Relaxed structures from a DFT study of the reaction Hf-O + H2O → Hf-OH + H-O of one molecule with one Hf-O bond in amorphous HfSiO4

They can include metastable forms, forms that only their symmetry keeps from distorting, and reference structures, such as a clean host or a free molecule. Many lattices were held, and may come from another functional. Learned potentials proposed many of the starting structures, and made any amorphous part.

A cell of the film after the reaction (2 H, 18 Hf, 73 O and 18 Si atoms), relaxed in r2SCAN+rVV10:
111
Lattice="11.5174 -0.1137 0.3405 -0.1137 11.4599 0.1998 0.3405 0.1998 11.2879" pbc="T T T"
O 10.584 6.476 0.45
O 0.659 8.523 0.931
O 4.393 0.036 0.995
O 9.576 8.827 1.061
O 8.298 11.181 1.198
Hf 1.187 1.577 1.294
O 8.433 2.202 1.332
O 0.898 3.542 1.328
Si 10.742 7.718 1.435
O 11.087 0.415 1.5
Si 8.377 3.891 1.51
O 7.35 7.038 1.812
O 9.888 4.184 1.964
Hf 7.646 9.237 2.064
O 3.381 9.262 2.127
O 2.439 6.336 2.165
Si 4.4 10.447 2.422
Hf 1.83 8.218 2.469
O 5.876 9.845 2.491
Hf 9.601 0.644 2.737
Si 11.248 3.755 2.726
O 7.392 4.205 2.774
O 2.163 1.109 2.894
O 10.604 7.265 3.002
O 4.931 6.322 3.196
Si 3.372 5.988 3.427
O 11.016 2.298 3.485
Hf 6.841 6.294 3.66
O 0.99 9.493 3.726
O 8.143 10.782 3.692
O 11.45 4.925 3.818
O 4.12 11.208 3.847
O 7.766 8.261 3.931
Si 3.022 0.717 4.185
O 8.673 1.797 4.191
O 3.002 4.655 4.225
Si 10.407 6.137 4.185
O 8.852 5.649 4.301
O 2.849 7.313 4.381
O 10.808 11.389 4.651
Hf 7.874 3.696 4.826
Si 0.47 10.452 4.864
Hf 7.299 0.345 5.029
O 3.677 1.95 4.974
O 6.292 4.865 5.002
O 6.561 2.213 5.408
O 1.798 11.378 5.409
Si 7.569 8.461 5.544
Hf 10.628 1.702 5.607
O 10.918 6.763 5.557
O 0.922 2.437 5.804
O 9.794 3.602 5.811
O 6.694 7.128 5.753
O 3.934 9.187 5.829
Hf 2.58 3.695 5.901
Si 3.174 7.751 5.909
O 6.535 9.718 5.899
O 5.355 0.13 6.199
O 8.712 0.324 6.308
O 8.838 8.744 6.448
O 11.393 9.462 6.442
Si 5.056 10.008 6.65
O 4.577 4.057 6.702
O 1.782 7.76 6.735
Hf 5.008 2.105 6.764
O 4.055 6.688 6.778
O 7.81 4.459 6.925
O 1.775 5.011 7.038
Hf 5.921 5.646 6.984
O 11.112 0.387 7.125
Si 9.383 4.237 7.296
Hf 11.31 7.473 7.333
Hf 1.514 0.892 7.445
O 3.078 2.091 7.412
Hf 9.671 10.312 7.49
O 10.021 5.579 7.935
O 9.797 2.918 8.178
O 4.82 9.722 8.218
O 2.316 10.7 8.314
O 6.257 2.279 8.367
Hf 2.478 6.313 8.39
H 5.864 7.957 8.481
H 6.434 3.769 8.65
O 6.242 7.066 8.553
O 10.477 8.759 8.716
O 0.509 6.656 8.809
O 0.545 1.873 8.857
O 6.187 4.712 8.907
Si 3.339 9.651 9.045
O 2.974 8.107 9.082
O 8.687 10.543 9.185
Si 10.674 2.495 9.517
O 3.602 5.131 9.511
O 4.778 0.773 9.729
Si 5.858 1.936 9.901
O 8.841 7.104 9.994
Si 5.023 4.758 10.142
Hf 10.426 5.755 10.091
O 9.727 1.47 10.338
O 10.877 3.863 10.339
Hf 9.227 9.083 10.338
O 5.165 3.211 10.647
O 3.517 10.102 10.596
O 7.116 1.454 10.77
O 2.545 1.031 11.096
Si 3.752 11.608 11.111
O 5.537 5.814 11.229
Hf 7.243 6.79 11.204
O 7.45 8.899 11.293
Si 8.558 1.263 11.401
O 8.383 4.965 11.469

A cell of the film with the gas or its products, at a minimum along the reaction's path (2 H, 18 Hf, 73 O and 18 Si atoms), relaxed in r2SCAN+rVV10:
111
Lattice="11.2157 -0.1662 -0.1465 -0.1664 11.2739 -0.4924 -0.1392 -0.4889 11.7162" pbc="T T T"
O 2.311 9.662 -0.451
O -0.013 6.457 -0.183
O 7.083 8.977 -0.106
Si 8.069 10.321 -0.148
Si 9.174 3.053 -0.021
O 8.556 6.778 -0.044
Si 2.212 2.206 0.147
O 1.14 3.38 0.122
O 5.723 5.086 0.298
O 7.663 3.511 0.379
O 9.567 10.286 0.426
Hf 6.017 7.261 0.45
O 4.598 8.53 0.82
Hf 0.171 4.834 0.916
O 7.476 0.282 1.007
O 0.876 8.442 1.086
O 9.956 2.927 1.42
Hf 2.84 9.199 1.416
Si 8.79 6.759 1.55
O 2.346 1.789 1.725
Hf 5.723 0.674 1.792
Hf 10.728 9.49 1.761
O 3.725 11.036 1.792
O 5.683 2.582 1.852
O 1.619 5.567 2.014
O 7.298 6.363 2.043
O 9.856 5.61 2.098
O 9.364 8.097 2.216
Hf 6.179 4.409 2.35
O 1.344 10.683 2.253
O 5.013 6.576 2.401
H 4.089 7.004 2.538
Si 2.608 0.651 2.812
O 2.844 7.776 2.897
H 5.519 6.917 3.166
Si 1.892 6.523 3.267
Hf 9.816 2.525 3.49
O 6.09 0.222 3.697
O 7.681 3.985 3.697
Si 10.397 5.692 3.712
O 10.464 9.941 3.705
O 4.857 4.327 3.757
O 0.403 7.012 3.807
O -0.002 1.476 3.935
O 10.885 4.202 3.898
O 8.459 1.208 4.016
O 2.687 0.966 4.369
O 2.599 5.661 4.427
O 9.409 6.451 4.689
Si 7.083 0.846 4.791
Si 4.053 5.134 4.872
Hf 10.192 8.335 4.939
Hf 0.984 0.147 5.086
O 4.944 6.486 5.179
O 8.334 8.872 5.181
Si 7.435 3.632 5.294
O 1.176 9.441 5.251
O 6.568 2.274 5.42
O 5.686 8.962 5.681
O 9.02 3.353 5.758
Si 7.167 9.599 5.992
O 7.277 -0.118 6.088
O 3.836 4.177 6.134
O 6.838 4.718 6.32
Si 4.943 7.669 6.276
O 0.741 6.756 6.615
O 0.969 0.978 6.817
O 3.456 7.874 6.858
O 10.527 8.674 6.916
Hf 1.527 8.62 6.996
O 0.002 4.188 7.224
Si 9.659 3.572 7.268
O 5.781 7.196 7.621
O 7.478 9.337 7.593
Si 3.508 4.182 7.699
Si 0.735 5.571 7.694
O 2.367 5.357 8.024
O 1.874 10.388 7.992
O 9.323 2.195 8.059
O 8.929 4.803 8.069
O 2.976 2.799 8.199
Hf 6.828 5.45 8.159
O 4.738 4.93 8.48
Hf 9.434 9.147 8.526
Hf 1.857 1.204 8.555
O 10.159 -0.273 8.891
O 8.041 7.043 8.953
O 2.023 8.107 8.99
O 0.107 6.003 9.117
Hf 3.729 6.838 9.134
Si 10.059 1.302 9.22
O 3.917 0.629 9.269
O 4.552 8.884 9.308
O 0.319 2.086 9.405
Hf 6.519 8.446 9.358
Hf 2.965 10.115 9.69
O 7.219 4.466 9.874
O 10.367 8.015 9.886
O 7.958 9.847 9.929
Hf 9.477 5.754 9.979
O 5.616 6.717 10.154
O 5.785 2.339 10.294
Si 4.528 1.367 10.582
O 9.201 1.369 10.636
O 2.76 6.407 10.736
Hf 0.991 7.448 10.721
O 1.842 0.452 10.857
Si 6.439 3.634 11.002
O 9.694 3.868 10.976
O 3.477 2.359 11.333
O 4.72 0.028 11.526

A cell of the film with the gas or its products, at a minimum along the reaction's path (2 H, 18 Hf, 73 O and 18 Si atoms), relaxed in r2SCAN+rVV10:
111
Lattice="11.2157 -0.1662 -0.1465 -0.1664 11.2739 -0.4924 -0.1392 -0.4889 11.7162" pbc="T T T"
O 2.434 9.425 -0.409
O 6.915 9.036 -0.247
Si 8.001 10.312 -0.189
O -0.036 6.389 -0.142
Si 9.145 3.018 0.032
O 8.493 6.791 0.01
Si 2.195 2.105 0.294
O 5.71 5.062 0.328
O 1.071 3.24 0.36
O 7.602 3.441 0.377
Hf 6.08 7.252 0.443
O 9.486 10.132 0.391
Hf 0.14 4.802 1.014
O 4.408 7.914 1.039
O 7.482 0.266 1.054
O 0.834 8.355 1.094
O 9.86 2.906 1.505
Hf 2.812 8.995 1.519
Si 8.702 6.697 1.611
Hf 10.69 9.41 1.733
O 3.752 10.81 1.834
Hf 5.715 0.562 1.856
O 2.544 1.735 1.858
O 5.661 2.466 1.942
O 1.541 5.662 2.087
O 7.194 6.239 2.058
O 9.781 5.57 2.155
O 1.29 10.636 2.188
Hf 6.266 4.278 2.312
O 9.25 8.053 2.281
O 6.532 8.828 2.341
Si 2.655 0.486 2.842
H 7.402 8.817 2.792
H 5.879 8.756 3.057
O 2.613 7.947 3.192
O 4.783 4.71 3.447
Si 1.803 6.588 3.377
Hf 9.777 2.487 3.55
O 10.408 9.907 3.654
O 6.011 0.256 3.806
O 7.689 3.941 3.758
Si 10.291 5.662 3.788
O -0.012 1.456 3.931
O 0.269 6.994 3.898
O 10.812 4.181 3.962
O 8.41 1.189 4.091
O 2.709 0.742 4.413
O 2.507 5.682 4.508
O 9.284 6.428 4.74
Si 4.042 5.27 4.759
Si 7.025 0.882 4.875
Hf 10.108 8.323 4.934
Hf 0.927 0.086 5.059
O 4.909 6.592 5.146
O 8.236 8.931 5.077
O 1.024 9.409 5.294
Si 7.44 3.647 5.366
O 6.52 2.323 5.484
O 5.628 9.045 5.713
O 8.996 3.301 5.854
O 3.978 4.201 5.965
Si 7.135 9.634 6.002
O 7.24 -0.063 6.184
O 6.866 4.782 6.339
Si 4.891 7.728 6.269
O 0.664 6.74 6.677
O 0.921 0.964 6.776
O 3.4 7.908 6.861
O 10.404 8.638 6.913
Hf 1.451 8.594 7.024
O 0.002 4.132 7.24
Si 9.664 3.536 7.347
Si 3.563 4.16 7.522
O 5.734 7.22 7.605
O 7.489 9.305 7.572
Si 0.74 5.513 7.704
O 2.391 5.302 7.886
O 3.045 2.745 7.966
O 1.787 10.377 8.03
O 8.935 4.777 8.138
O 9.403 2.165 8.17
Hf 6.809 5.475 8.19
Hf 1.894 1.198 8.444
O 4.742 4.909 8.388
Hf 9.408 9.093 8.575
O 10.188 -0.335 8.966
O 8.013 7.05 8.98
O 1.964 8.073 8.996
Hf 3.711 6.8 9.076
O 0.144 5.88 9.162
O 3.823 0.596 9.334
Si 10.135 1.238 9.307
Hf 6.446 8.47 9.315
O 4.486 8.885 9.306
O 0.428 1.975 9.489
Hf 2.857 10.072 9.756
O 7.172 4.435 9.883
O 10.351 7.883 9.888
O 7.914 9.882 9.893
Hf 9.479 5.753 10.012
O 5.584 6.696 10.12
O 5.696 2.32 10.312
Si 4.46 1.332 10.639
O 2.71 6.223 10.599
O 9.268 1.326 10.717
Hf 1.022 7.322 10.73
Si 6.385 3.605 11
O 1.819 0.268 11.137
O 9.652 3.849 11.061
O 3.374 2.316 11.343
O 4.707 0.009 11.585

A cell of the film with the gas or its products, at a minimum along the reaction's path (2 H, 18 Hf, 73 O and 18 Si atoms), relaxed in r2SCAN+rVV10:
111
Lattice="11.2157 -0.1662 -0.1465 -0.1664 11.2739 -0.4924 -0.1392 -0.4889 11.7162" pbc="T T T"
O 2.307 9.679 -0.439
O 11.042 6.369 -0.271
O 7.1 8.953 -0.16
Si 8.062 10.31 -0.196
Si 9.27 2.951 -0.01
O 8.383 6.656 0.043
Si 2.239 2.254 0.117
O 1.21 3.476 0.091
O 7.733 3.276 0.333
O 5.935 5.011 0.312
O 9.562 10.307 0.381
Hf 5.951 7.212 0.463
Hf 0.181 4.874 0.918
O 4.657 8.596 0.874
O 7.475 0.272 0.964
O 0.868 8.486 1.093
O 10.054 2.91 1.437
Hf 2.87 9.2 1.432
Si 8.869 6.827 1.553
O 2.339 1.829 1.698
Hf 10.769 9.601 1.725
Hf 5.725 0.643 1.762
O 5.558 2.547 1.833
O 3.727 11.061 1.769
O 1.558 5.664 2.049
O 4.89 6.242 2.031
O 9.815 5.604 2.122
O 9.463 8.152 2.174
O 1.365 10.735 2.247
O 7.352 6.67 2.268
Hf 5.895 4.381 2.396
H 4.324 6.819 2.576
Si 2.632 0.7 2.789
O 2.794 7.889 2.97
H 7.283 6.989 3.188
Si 1.861 6.629 3.296
Hf 9.851 2.523 3.513
O 6.118 0.191 3.661
O 7.448 4.114 3.721
Si 10.368 5.714 3.738
O 10.481 9.995 3.686
O 4.574 4.232 3.786
O 0.341 7.062 3.841
O 10.854 4.228 3.943
O 8.45 1.247 4.005
O 0.027 1.493 3.957
O 2.72 1.005 4.347
O 2.489 5.759 4.492
O 9.33 6.491 4.648
Si 7.076 0.833 4.773
Si 3.914 5.145 4.909
Hf 10.184 8.379 4.89
Hf 1.042 0.143 5.08
O 8.29 8.872 5.073
O 4.905 6.428 5.192
Si 7.336 3.64 5.289
O 1.176 9.443 5.255
O 6.526 2.246 5.398
O 8.946 3.381 5.719
O 5.666 8.92 5.671
Si 7.148 9.567 5.953
O 7.261 -0.14 6.068
O 3.683 4.213 6.186
Si 4.92 7.627 6.272
O 6.737 4.661 6.377
O 0.706 6.748 6.687
O 1.017 0.98 6.8
O 3.436 7.845 6.869
O 10.491 8.686 6.856
Hf 1.513 8.602 7.003
Si 9.6 3.587 7.232
O -0.054 4.199 7.221
O 7.493 9.282 7.544
O 5.777 7.173 7.618
Si 3.44 4.183 7.757
Si 0.667 5.563 7.759
O 9.296 2.216 8.05
O 8.873 4.812 8.031
O 1.861 10.364 8.006
O 2.285 5.328 8.141
Hf 6.762 5.417 8.192
O 2.991 2.775 8.254
O 4.685 4.926 8.517
Hf 9.447 9.215 8.484
Hf 1.87 1.183 8.558
O 10.204 -0.231 8.77
O 8 6.98 9.029
O 1.991 8.088 9.008
O 3.926 0.599 9.246
Si 10.103 1.326 9.166
O -0.004 5.986 9.174
Hf 3.675 6.825 9.191
O 4.536 8.85 9.325
O 0.344 2.143 9.35
Hf 6.516 8.414 9.351
Hf 2.968 10.103 9.699
O 7.308 4.408 9.884
O 10.422 8.183 9.855
O 7.944 9.858 9.876
Hf 9.364 5.639 10.01
O 5.816 2.307 10.243
O 5.57 6.682 10.172
Si 4.55 1.351 10.547
O 9.345 1.292 10.634
Hf 0.919 7.489 10.744
O 1.841 0.497 10.835
O 2.703 6.433 10.803
Si 6.562 3.521 11.008
O 9.718 3.809 10.991
O 3.522 2.363 11.305
O 4.721 0.009 11.495

A cell of the film after the reaction (2 H, 18 Hf, 73 O and 18 Si atoms), relaxed in r2SCAN+rVV10:
111
Lattice="11.2157 -0.1662 -0.1465 -0.1664 11.2739 -0.4924 -0.1392 -0.4889 11.7162" pbc="T T T"
O 2.304 9.666 -0.434
O 11.064 6.37 -0.254
O 7.086 8.955 -0.155
Si 8.057 10.307 -0.194
Si 9.263 2.984 -0.022
O 8.398 6.675 0.031
Si 2.242 2.251 0.123
O 1.21 3.468 0.088
O 7.727 3.314 0.333
O 5.919 5.021 0.298
O 9.569 10.289 0.354
Hf 5.943 7.215 0.463
Hf 0.183 4.867 0.918
O 4.643 8.592 0.877
O 7.483 0.264 0.988
O 0.867 8.49 1.101
O 10.043 2.926 1.43
Hf 2.864 9.203 1.447
Si 8.877 6.832 1.544
O 2.346 1.837 1.707
Hf 10.765 9.605 1.722
Hf 5.726 0.646 1.768
O 5.566 2.551 1.827
O 3.725 11.063 1.776
O 1.563 5.66 2.05
O 4.902 6.243 2.039
O 9.823 5.614 2.119
O 9.458 8.159 2.18
O 1.36 10.743 2.248
O 7.359 6.657 2.256
Hf 5.927 4.382 2.382
H 4.339 6.814 2.592
Si 2.631 0.705 2.796
O 2.794 7.887 2.981
H 7.289 6.973 3.178
Si 1.867 6.619 3.3
Hf 9.837 2.535 3.507
O 6.108 0.212 3.673
O 7.489 4.097 3.707
Si 10.369 5.721 3.736
O 10.466 10.009 3.678
O 4.622 4.24 3.787
O 10.849 4.234 3.942
O 0.35 7.059 3.85
O 8.45 1.248 4.015
O 0.02 1.508 3.954
O 2.713 1.007 4.355
O 2.504 5.738 4.485
O 9.328 6.503 4.639
Si 7.073 0.848 4.783
Si 3.936 5.141 4.903
Hf 10.173 8.391 4.885
Hf 1.024 0.155 5.076
O 8.281 8.889 5.075
O 4.903 6.439 5.192
Si 7.359 3.651 5.286
O 1.141 9.448 5.261
O 6.534 2.266 5.408
O 8.962 3.384 5.729
O 5.656 8.931 5.674
Si 7.137 9.58 5.956
O 7.246 -0.126 6.079
O 3.72 4.196 6.174
Si 4.908 7.637 6.272
O 6.767 4.693 6.357
O 0.702 6.741 6.697
O 1.007 0.981 6.802
O 3.421 7.857 6.861
O 10.471 8.672 6.863
Hf 1.496 8.6 7.004
Si 9.616 3.584 7.244
O -0.033 4.18 7.224
O 7.48 9.285 7.546
O 5.75 7.178 7.625
Si 3.467 4.173 7.745
Si 0.691 5.544 7.758
O 9.305 2.206 8.049
O 8.902 4.823 8.039
O 1.849 10.363 8.009
O 2.318 5.328 8.11
O 2.994 2.774 8.246
Hf 6.777 5.427 8.182
O 4.706 4.919 8.511
Hf 9.415 9.166 8.491
Hf 1.872 1.182 8.553
O 10.17 -0.268 8.809
O 7.987 7.003 9
O 1.975 8.087 9.008
Si 10.087 1.3 9.173
O 0.054 5.937 9.192
Hf 3.676 6.823 9.171
O 3.923 0.595 9.251
O 4.517 8.855 9.317
O 0.337 2.1 9.36
Hf 6.491 8.421 9.357
Hf 2.953 10.104 9.704
O 7.293 4.417 9.866
O 10.342 8.031 9.85
O 7.925 9.857 9.879
Hf 9.402 5.708 9.996
O 5.818 2.303 10.245
O 5.557 6.693 10.172
Si 4.553 1.347 10.55
O 9.32 1.311 10.634
O 2.706 6.419 10.787
Hf 0.937 7.468 10.752
O 1.845 0.484 10.852
Si 6.553 3.535 10.993
O 9.721 3.839 10.985
O 3.522 2.358 11.304
O 4.728 0.006 11.5

A cell of the film with the gas or its products, at a minimum along the reaction's path (2 H, 18 Hf, 73 O and 18 Si atoms), relaxed in r2SCAN+rVV10:
111
Lattice="11.5174 -0.1137 0.3405 -0.1137 11.4599 0.1998 0.3405 0.1998 11.2879" pbc="T T T"
O 0.644 8.495 0.947
O 4.525 0.061 0.997
O 8.18 11.274 1.24
Hf 1.167 1.488 1.27
O 0.914 3.463 1.282
O 9.559 9.056 1.268
O 8.44 2.212 1.442
Si 10.663 7.856 1.414
O 11.089 0.285 1.541
Si 8.42 3.886 1.544
O 9.954 4.255 1.867
O 7.515 6.985 1.938
O 2.515 6.355 2.114
O 3.282 9.362 2.068
Hf 7.636 9.222 2.161
Si 4.399 10.449 2.414
Hf 1.838 8.202 2.472
O 5.817 9.738 2.56
Hf 9.562 0.588 2.699
Si 11.263 3.71 2.661
O 7.469 4.176 2.827
O 10.529 7.066 2.822
O 2.121 1.056 2.887
O 5.013 6.315 3.184
O 10.949 2.261 3.397
Si 3.444 5.983 3.374
Hf 6.917 6.243 3.721
O 8.133 10.718 3.717
O 11.477 4.832 3.804
O 0.93 9.359 3.808
O 4.099 11.188 3.84
O 7.748 8.198 4.014
Si 10.426 6.056 4.114
Si 2.995 0.678 4.173
O 3.045 4.648 4.154
O 8.724 1.666 4.308
O 2.915 7.296 4.339
O 8.893 5.565 4.37
O 10.806 11.326 4.651
Hf 7.878 3.572 4.839
O 3.647 1.923 4.936
O 6.279 4.75 4.927
Si 0.457 10.407 4.895
Hf 7.303 0.242 5.081
O 6.531 2.123 5.353
O 11.013 6.798 5.392
O 1.786 11.335 5.401
Hf 10.664 1.648 5.547
Si 7.625 8.385 5.627
O 0.926 2.409 5.736
Hf 2.56 3.674 5.812
O 3.921 9.167 5.817
O 9.774 3.494 5.87
O 6.785 7.033 5.922
Si 3.184 7.723 5.879
O 6.543 9.612 5.94
O 5.345 0.061 6.164
O 8.962 8.679 6.41
O 8.556 0.115 6.499
O 4.5 3.982 6.599
O 11.405 9.507 6.559
Si 5.061 9.944 6.634
Hf 4.977 2.024 6.736
O 1.779 7.747 6.669
Hf 5.843 5.439 6.836
O 4.085 6.687 6.772
O 7.747 4.38 6.893
O 1.817 5 6.982
O 11.06 0.414 7.117
Hf 11.271 7.478 7.199
Si 9.306 4.191 7.3
O 3.047 2.064 7.375
Hf 1.464 0.92 7.477
Hf 9.683 10.276 7.658
O 9.952 5.597 7.792
O 6.273 2.36 8.2
O 4.844 9.708 8.215
O 9.666 2.989 8.327
O 2.317 10.745 8.345
Hf 2.435 6.34 8.35
H 7.523 8.151 8.607
O 0.473 6.661 8.684
O 10.263 8.459 8.675
O 7.577 9.126 8.701
O 0.537 2.027 8.823
O 5.969 5.568 8.81
H 6.689 9.457 8.951
Si 3.351 9.684 9.046
O 2.931 8.155 9.076
Si 10.688 2.651 9.577
O 3.46 5.22 9.6
O 9.466 10.698 9.583
O 4.867 1.031 9.783
Si 5.976 2.206 9.768
Hf 10.303 5.907 9.867
O 8.493 6.976 9.856
Si 4.999 5.091 10.046
O 10.905 4.096 10.277
O 5.397 3.555 10.439
Hf 9.253 8.964 10.433
O 3.708 10.204 10.538
O 7.242 1.682 10.632
O 9.878 1.667 10.558
Si 4.009 0.247 10.899
O 2.613 1.005 11.115
O 5.419 6.057 11.283
Si 8.578 1.352 11.422
Hf 7.251 6.709 11.404
O 10.577 7.25 11.357
O 7.49 8.848 11.44
O 8.314 4.915 11.526

A cell of the film with the gas or its products, at a minimum along the reaction's path (2 H, 18 Hf, 73 O and 18 Si atoms), relaxed in r2SCAN+rVV10:
111
Lattice="11.5174 -0.1137 0.3405 -0.1137 11.4599 0.1998 0.3405 0.1998 11.2879" pbc="T T T"
O 4.527 -0.008 0.949
O 0.767 8.461 0.925
Hf 1.302 1.617 1.173
O 8.603 2.34 1.233
O 9.706 9.086 1.246
O 8.3 11.355 1.234
O 1.003 3.573 1.294
O 11.213 0.442 1.397
Si 8.537 4.005 1.412
Si 10.777 7.848 1.416
O 10.051 4.356 1.85
O 7.406 7.087 1.849
O 3.552 9.168 2.026
O 2.553 6.31 2.114
Hf 7.756 9.273 2.15
Hf 1.971 8.188 2.442
Si 4.487 10.415 2.389
Hf 9.716 0.639 2.629
O 5.987 9.927 2.63
Si 11.333 3.776 2.67
O 7.54 4.253 2.679
O 2.143 1.092 2.822
O 10.599 7.141 2.867
O 5.006 6.337 3.234
O 11.006 2.326 3.386
Si 3.451 5.944 3.397
Hf 6.935 6.268 3.646
O 1.059 9.436 3.689
O 8.343 10.709 3.674
O 11.534 4.892 3.824
O 4.043 11.132 3.776
O 7.826 8.202 4.023
Si 3.004 0.682 4.106
O 8.756 1.709 4.144
Si 10.466 6.098 4.134
O 3.058 4.597 4.153
O 8.921 5.598 4.311
O 2.869 7.234 4.371
O 10.899 11.379 4.577
Hf 7.944 3.606 4.717
Si 0.518 10.414 4.811
Hf 7.387 0.243 4.936
O 3.683 1.921 4.852
O 6.335 4.744 4.851
O 6.602 2.117 5.214
O 1.823 11.347 5.364
O 10.989 6.79 5.47
Hf 10.635 1.629 5.556
Si 7.645 8.347 5.643
O 0.931 2.383 5.744
O 9.819 3.533 5.78
Hf 2.591 3.622 5.81
O 4.015 9.09 5.752
O 6.776 7.011 5.869
Si 3.229 7.675 5.894
O 6.626 9.617 5.973
O 5.289 11.506 6.184
O 8.751 0.231 6.274
O 11.418 9.459 6.401
O 4.561 3.946 6.545
Hf 5.065 1.994 6.599
O 8.914 8.626 6.555
Si 5.098 9.954 6.575
O 1.837 7.738 6.732
O 7.789 4.34 6.827
Hf 5.898 5.401 6.806
O 4.117 6.635 6.789
O 1.886 4.944 7.019
O 11.112 0.378 7.127
Si 9.351 4.179 7.245
O 3.147 1.98 7.304
Hf 11.334 7.485 7.266
Hf 1.511 0.905 7.414
Hf 9.714 10.274 7.552
O 9.928 5.568 7.869
O 6.369 2.197 8.079
O 4.747 9.83 8.135
O 9.788 2.913 8.175
O 2.182 10.651 8.301
Hf 2.449 6.286 8.386
O 0.474 6.593 8.723
O 10.557 8.7 8.713
O 0.639 2.025 8.784
O 6.035 5.431 8.789
Si 3.296 9.69 8.983
O 3.07 8.107 9.11
O 8.867 10.506 9.302
Si 10.739 2.573 9.483
Si 6.047 2.044 9.642
O 3.549 5.256 9.645
O 5.034 0.791 9.692
O 8.607 7.189 9.841
Si 5.085 4.918 10.03
Hf 10.255 5.83 9.97
H 4.684 7.873 10.026
O 9.917 1.476 10.34
O 5.292 3.325 10.252
O 10.858 3.982 10.267
O 5.608 8.075 10.311
H 5.753 9.033 10.271
Hf 9.393 9.002 10.437
O 3.585 10.2 10.502
O 7.311 1.694 10.584
Si 4.053 0.228 10.833
O 2.76 1.159 11.005
Si 8.669 1.379 11.338
Hf 7.17 6.893 11.26
O 8.535 5.115 11.393
O 5.631 5.668 11.353
O 10.692 7.198 11.394
O 7.646 9.039 11.436

A cell of the film after the reaction (2 H, 18 Hf, 73 O and 18 Si atoms), relaxed in r2SCAN+rVV10:
111
Lattice="11.5174 -0.1137 0.3405 -0.1137 11.4599 0.1998 0.3405 0.1998 11.2879" pbc="T T T"
O 4.475 0.025 0.99
O 0.637 8.478 0.973
O 0.875 3.438 1.24
Hf 1.138 1.462 1.262
O 9.543 9.024 1.342
O 8.176 11.224 1.279
Si 10.654 7.838 1.431
O 8.433 2.171 1.465
Si 8.382 3.851 1.55
O 11.067 0.246 1.554
O 9.916 4.249 1.853
O 7.499 6.922 1.949
O 2.511 6.31 2.113
Hf 7.608 9.157 2.148
O 3.279 9.306 2.089
Si 4.375 10.42 2.415
Hf 1.825 8.156 2.488
Si 11.232 3.697 2.62
O 5.805 9.746 2.581
Hf 9.553 0.518 2.733
O 10.539 7.013 2.825
O 2.08 1.089 2.907
O 7.453 4.108 2.856
O 5.009 6.29 3.202
O 10.909 2.241 3.354
Si 3.443 5.937 3.369
Hf 6.914 6.205 3.735
O 11.463 4.78 3.797
O 0.926 9.316 3.834
O 8.078 10.693 3.772
O 4.05 11.176 3.827
O 7.715 8.163 4.021
O 3.074 4.589 4.144
Si 10.415 6.011 4.114
Si 2.961 0.669 4.179
O 2.883 7.222 4.349
O 8.728 1.579 4.401
O 8.885 5.508 4.371
O 10.785 11.28 4.64
Hf 7.865 3.525 4.85
O 6.269 4.707 4.947
Si 0.432 10.362 4.913
O 3.645 1.891 4.958
Hf 7.24 0.203 5.086
O 6.489 2.06 5.332
O 10.986 6.762 5.393
O 1.747 11.326 5.404
Hf 10.761 1.688 5.469
Si 7.604 8.38 5.633
O 0.976 2.424 5.735
Hf 2.603 3.666 5.828
O 3.916 9.118 5.759
O 9.781 3.454 5.874
O 6.823 6.998 5.945
Si 3.194 7.672 5.872
O 6.503 9.587 5.964
O 5.181 11.478 6.327
O 8.911 8.824 6.377
O 11.413 9.464 6.592
Si 5.008 9.903 6.629
O 4.527 3.92 6.668
O 1.817 7.728 6.698
O 8.331 0.204 6.783
Hf 4.934 1.953 6.765
O 4.115 6.653 6.765
O 7.737 4.308 6.895
O 1.833 5.017 6.945
Hf 5.862 5.421 6.852
O 10.977 0.44 7.039
Hf 11.328 7.384 7.209
Si 9.298 4.132 7.308
O 3.018 1.986 7.399
H 7.971 0.79 7.486
Hf 1.393 0.875 7.495
O 9.973 5.517 7.788
Hf 9.736 10.19 7.77
O 6.364 2.126 8.178
O 4.76 9.684 8.194
O 9.589 2.909 8.331
Hf 2.462 6.302 8.373
O 2.247 10.7 8.351
O 10.233 8.25 8.624
O 0.509 6.572 8.703
O 0.482 2.024 8.813
O 5.986 5.51 8.814
H 7.109 9.364 8.774
Si 3.295 9.649 9.049
O 7.976 9.752 8.951
O 2.911 8.108 9.11
Si 10.62 2.613 9.585
O 3.474 5.137 9.587
O 10.198 10.515 9.657
O 4.824 0.97 9.759
Si 5.988 2.087 9.751
Hf 10.286 5.915 9.854
O 8.489 6.947 9.891
Si 5.014 5.013 10.036
O 10.792 4.063 10.279
O 5.42 3.464 10.358
Hf 9.276 8.936 10.411
O 9.817 1.591 10.54
O 3.637 10.167 10.545
O 7.203 1.571 10.681
Si 3.964 0.207 10.891
O 2.581 0.992 11.105
O 5.408 5.963 11.286
Hf 7.223 6.69 11.395
O 10.582 7.246 11.362
Si 8.555 1.302 11.467
O 8.232 4.863 11.547
O 7.492 8.809 11.477
